Relaxed structures from a DFT study of one Sn atom on free-standing monolayer 1T-TiS2 with two S vacancies, one in each face and as close as they can be

They can include metastable forms and reference structures, such as a clean host or a free molecule. Learned potentials proposed many of the starting structures, and made any amorphous part.

A slab (S30SnTi16, net moment 2 μB), relaxed in r2SCAN+rVV10:
47
Lattice="13.645 0 0 -6.8225 11.8169 0 0 0 17" pbc="T T F"
S 4.402 2.556 6.551
S 0.728 2.408 6.664
S 7.713 2.489 6.743
S 11.013 2.535 6.702
S -0.911 5.449 6.699
S 2.578 5.411 6.678
S 9.324 5.402 6.717
S 6.005 5.457 6.74
S -2.575 8.341 6.693
S 7.687 8.302 6.697
S 0.822 8.376 6.711
S -4.388 11.283 6.666
S -0.865 11.375 6.671
S 4.239 8.427 6.775
S 2.577 11.311 6.776
Ti 2.681 1.582 7.692
Ti 0.834 4.534 8.041
Ti -2.505 10.31 8.04
Ti 6.005 1.548 8.1
Ti -1.008 1.871 8.12
Ti 4.332 4.488 8.098
Ti 2.475 7.299 8.113
Ti -0.879 7.406 8.103
Ti -5.729 10.043 8.117
Ti 0.717 10.352 8.106
Ti 9.33 1.477 8.181
Ti 7.677 4.455 8.227
Ti 10.999 4.556 8.162
Ti 9.415 7.281 8.166
Ti 5.928 7.385 8.172
Ti 3.948 10.178 8.307
S 4.134 0.535 9.431
S 11.262 0.476 9.388
S 2.506 3.349 9.43
S 6.022 9.556 9.387
S 0.808 6.391 9.542
S -0.905 9.364 9.541
S 7.629 0.508 9.552
S 5.922 3.447 9.56
S 9.361 3.45 9.595
S -0.853 3.543 9.595
S -2.546 6.436 9.611
S 4.232 6.393 9.553
S 7.647 6.417 9.596
S -4.204 9.346 9.594
S 2.411 9.296 9.65
Sn 1.772 1.034 10.449

A slab (S30SnTi16, net moment 2 μB), relaxed in r2SCAN+rVV10:
47
Lattice="13.645 0 0 -6.8225 11.8169 0 0 0 17" pbc="T T F"
S 4.365 2.518 6.613
S 11.005 2.518 6.617
S 2.612 5.413 6.648
S 9.338 5.388 6.646
S 7.689 8.273 6.612
S -0.828 11.376 6.646
S 0.833 2.382 6.684
S 7.682 2.48 6.704
S -0.863 5.428 6.654
S 5.994 5.404 6.702
S -2.553 8.357 6.65
S 0.849 8.372 6.674
S -4.346 11.351 6.684
S 4.266 8.43 6.755
S 2.611 11.303 6.754
Ti 2.776 1.606 7.909
Ti -0.968 1.858 8.006
Ti 0.894 4.5 8.035
Ti -0.869 7.383 8.04
Ti -5.703 10.045 8.004
Ti -2.484 10.347 8.029
Ti 9.339 1.522 8.089
Ti 11.018 4.543 8.078
Ti 2.484 7.293 8.087
Ti 5.98 7.325 8.082
Ti 9.439 7.27 8.077
Ti 0.731 10.327 8.085
Ti 6.044 1.486 8.151
Ti 7.671 4.43 8.18
Ti 4.308 4.498 8.15
Ti 3.939 10.157 8.276
S 4.194 0.513 9.449
S 11.252 0.485 9.391
S 2.54 3.381 9.448
S 6.042 9.513 9.383
S 7.673 0.492 9.534
S 9.39 3.444 9.531
S -0.841 3.496 9.522
S -2.534 6.419 9.536
S 0.819 6.383 9.507
S 4.261 6.409 9.535
S 7.675 6.411 9.529
S -4.218 9.342 9.518
S -0.89 9.343 9.507
S 5.969 3.449 9.558
S 2.42 9.28 9.631
Sn 0.006 0.018 10.388

A slab (S30SnTi16), relaxed in r2SCAN+rVV10:
47
Lattice="13.645 0 0 -6.8225 11.8169 0 0 0 17" pbc="T T F"
S -3.987 11.705 6.787
S 7.421 8.034 6.976
S 4.461 2.644 7.083
S -2.644 8.398 7.052
Ti -4.622 9.562 7.103
S -0.652 11.461 7.064
S 7.779 2.457 7.236
S 9.339 5.281 7.165
S -0.91 5.424 7.211
S 2.548 5.424 7.198
S 0.814 8.375 7.2
S 0.77 2.402 7.275
S 11.091 2.45 7.281
S 5.948 5.362 7.254
S 4.176 8.413 7.341
S 2.655 11.294 7.341
Ti 2.822 1.79 8.331
Ti -2.365 10.628 8.413
Ti 6.099 1.575 8.647
Ti 0.858 4.489 8.613
Ti 9.196 7.15 8.561
Ti 2.438 7.284 8.647
Ti -0.873 7.383 8.553
Ti 0.749 10.365 8.602
Ti 9.412 1.432 8.732
Ti 7.631 4.341 8.708
Ti 4.276 4.496 8.695
Ti 10.982 4.533 8.677
Ti 5.791 7.22 8.7
Ti -0.943 1.816 8.755
Ti 3.942 10.109 8.946
Sn -6.345 11.005 8.968
S -4.357 9.542 9.469
S 4.137 0.577 9.886
S -0.968 9.411 9.914
S 11.226 0.452 10.022
S 2.511 3.41 10.006
S 0.704 6.432 10.043
S -2.637 6.493 9.977
S 7.651 0.495 10.09
S 5.936 3.447 10.123
S 9.369 3.451 10.114
S 4.123 6.392 10.147
S 7.604 6.424 10.079
S 5.871 9.322 10.09
S -0.877 3.552 10.151
S 2.331 9.273 10.213

A slab (S30SnTi16), relaxed in r2SCAN+rVV10:
47
Lattice="13.645 0 0 -6.8225 11.8169 0 0 0 17" pbc="T T F"
Sn 12.816 0.898 6.36
S 7.682 8.117 7.234
S -4.105 11.383 7.196
S 4.402 2.482 7.362
S 5.973 5.209 7.374
S 7.709 2.396 7.523
S 9.423 5.28 7.504
S -2.509 8.293 7.461
S -0.771 11.311 7.45
S -0.845 5.352 7.612
S 2.513 5.401 7.557
S 0.867 8.343 7.554
S 2.519 11.342 7.605
S 11.054 2.385 7.664
S 4.355 8.507 7.745
S 0.704 2.283 7.857
Ti -5.495 10.013 8.31
S 6.177 11.236 8.566
Ti 2.889 1.546 8.696
Ti 5.955 6.999 8.694
Ti 9.413 7.207 8.849
Ti -2.436 10.314 8.809
Ti 6.063 1.445 8.947
Ti 4.267 4.363 8.934
Ti -0.847 7.403 8.912
Ti 7.711 4.291 8.969
Ti 2.58 7.358 8.987
Ti 0.717 10.295 8.994
Ti -2.582 4.555 9.084
Ti 0.886 4.574 9.063
Ti 3.875 10.39 9.101
Ti 9.201 1.471 9.155
Ti 12.439 1.721 9.378
S -4.391 9.392 10.134
S 4.183 0.44 10.244
S 7.615 6.429 10.247
S 2.547 3.294 10.265
S 4.342 6.364 10.307
S 5.963 3.398 10.358
S 0.846 6.433 10.429
S -2.59 6.478 10.406
S -0.942 9.307 10.369
S 7.549 0.413 10.479
S 9.36 3.476 10.454
S 2.459 9.303 10.503
S 10.953 0.438 10.64
S -0.871 3.565 10.622

A slab (S30SnTi16, net moment 2 μB), relaxed in r2SCAN+rVV10:
47
Lattice="13.645 0 0 -6.8225 11.8169 0 0 0 17" pbc="T T F"
Sn 5.082 11.616 6.547
S -2.535 8.384 7.147
S 7.763 2.521 7.228
S 9.438 5.409 7.208
S -0.767 11.377 7.207
S 4.268 2.498 7.26
S -0.749 5.398 7.322
S 2.524 5.471 7.337
S 5.966 5.5 7.255
S 0.917 8.439 7.26
S 7.659 8.494 7.263
S -4.281 11.399 7.267
S 11.32 2.323 7.398
S 4.332 8.573 7.385
S 2.672 11.356 7.391
Ti -2.42 10.328 8.534
Ti 6.093 1.551 8.637
Ti 7.688 4.493 8.643
Ti -4.24 7.364 8.573
Ti -0.87 7.523 8.594
Ti 4.275 4.479 8.678
Ti -2.528 4.58 8.714
Ti 6.001 7.4 8.713
Ti 2.606 7.472 8.71
Ti 0.846 10.357 8.693
Ti 2.891 1.381 8.788
Ti 9.272 1.557 8.795
Ti -5.734 10.247 8.798
Ti 0.888 4.811 8.928
Ti 4.149 10.251 9.096
Ti 12.449 1.583 9.29
S 0.82 0.622 9.808
S 2.525 3.432 9.995
S 4.403 0.464 10.126
S 7.647 0.526 10.136
S 6.003 3.51 10.061
S 9.383 3.552 10.09
S 4.316 6.443 10.111
S 7.733 6.449 10.066
S -2.546 6.499 10.058
S -4.143 9.354 10.089
S -0.861 9.402 10.077
S 6.079 9.436 10.14
S -0.838 3.625 10.247
S 0.853 6.612 10.224
S 2.414 9.35 10.268
S 10.887 0.499 10.453

A slab (S30SnTi16, net moment 2 μB), relaxed in r2SCAN+rVV10:
47
Lattice="13.645 0 0 -6.8225 11.8169 0 0 0 17" pbc="T T F"
Sn 5.021 11.67 6.589
S 4.413 2.546 7.37
S -0.805 5.385 7.45
S 9.398 5.379 7.404
S 7.721 8.283 7.368
S -2.505 8.371 7.4
S 0.909 8.394 7.433
S -0.793 11.347 7.445
S 11.057 2.428 7.454
S 7.738 2.478 7.485
S 2.583 5.421 7.464
S 6.021 5.443 7.451
S 4.321 8.521 7.541
S 2.645 11.336 7.548
S -4.385 11.37 7.567
S 0.773 2.237 7.734
Ti 2.889 1.655 8.724
Ti -4.167 7.264 8.825
Ti -0.823 7.388 8.778
Ti -5.756 9.969 8.814
Ti -2.469 10.359 8.791
Ti 6.106 1.503 8.91
Ti 0.9 4.445 8.913
Ti 7.707 4.448 8.914
Ti -2.566 4.558 8.885
Ti 4.36 4.55 8.895
Ti 2.531 7.348 8.862
Ti 5.965 7.345 8.892
Ti 0.836 10.301 8.904
Ti 9.303 1.517 9.02
Ti 12.534 1.782 9.055
Ti 4.15 10.261 9.196
S 4.255 0.508 10.233
S 6.117 9.508 10.244
S 2.614 3.414 10.261
S 6.005 3.478 10.305
S 9.394 3.506 10.331
S 0.857 6.416 10.277
S 7.725 6.42 10.278
S -2.497 6.456 10.293
S 4.272 6.452 10.318
S -4.176 9.307 10.264
S -0.876 9.346 10.255
S 7.661 0.455 10.364
S 11.133 0.523 10.411
S -0.871 3.585 10.404
S 2.457 9.312 10.406

A slab (S30Ti16, net moment 2 μB), relaxed in r2SCAN+rVV10:
46
Lattice="13.645 0 0 -6.8225 11.8169 0 0 0 17" pbc="T T F"
S 4.327 2.515 6.904
S -2.489 8.34 6.882
S 7.721 8.394 6.904
S -4.154 11.331 6.875
S -0.731 11.384 6.882
S 7.773 2.536 6.97
S 9.427 5.4 6.97
S 5.98 5.48 6.977
S 0.894 8.416 6.978
S -0.757 5.383 7.109
S 2.513 5.434 7.061
S 4.287 8.506 7.061
S 2.696 11.364 7.11
S 11.26 2.432 7.223
Ti -2.42 10.33 8.238
Ti 2.921 1.403 8.342
Ti 6.105 1.552 8.347
Ti -4.2 7.336 8.347
Ti -5.663 10.168 8.342
Ti 4.302 4.496 8.389
Ti 7.704 4.485 8.42
Ti 2.597 7.434 8.405
Ti 5.993 7.425 8.389
Ti -0.856 7.507 8.351
Ti 0.807 10.387 8.351
Ti 9.289 1.519 8.503
Ti -2.58 4.595 8.503
Ti 0.889 4.793 8.678
Ti 4.031 10.233 8.679
S 0.666 0.67 8.91
Ti 12.362 1.796 9.074
S 2.529 3.358 9.663
S 6.093 9.53 9.663
S 4.361 0.471 9.772
S 5.982 3.487 9.789
S 4.326 6.435 9.818
S 7.707 6.475 9.789
S -4.136 9.386 9.772
S -0.816 9.404 9.784
S 7.625 0.513 9.853
S 9.344 3.538 9.879
S -2.54 6.539 9.853
S 0.876 6.605 9.965
S 2.454 9.338 9.965
S 10.912 0.449 10.125
S -0.842 3.724 10.124
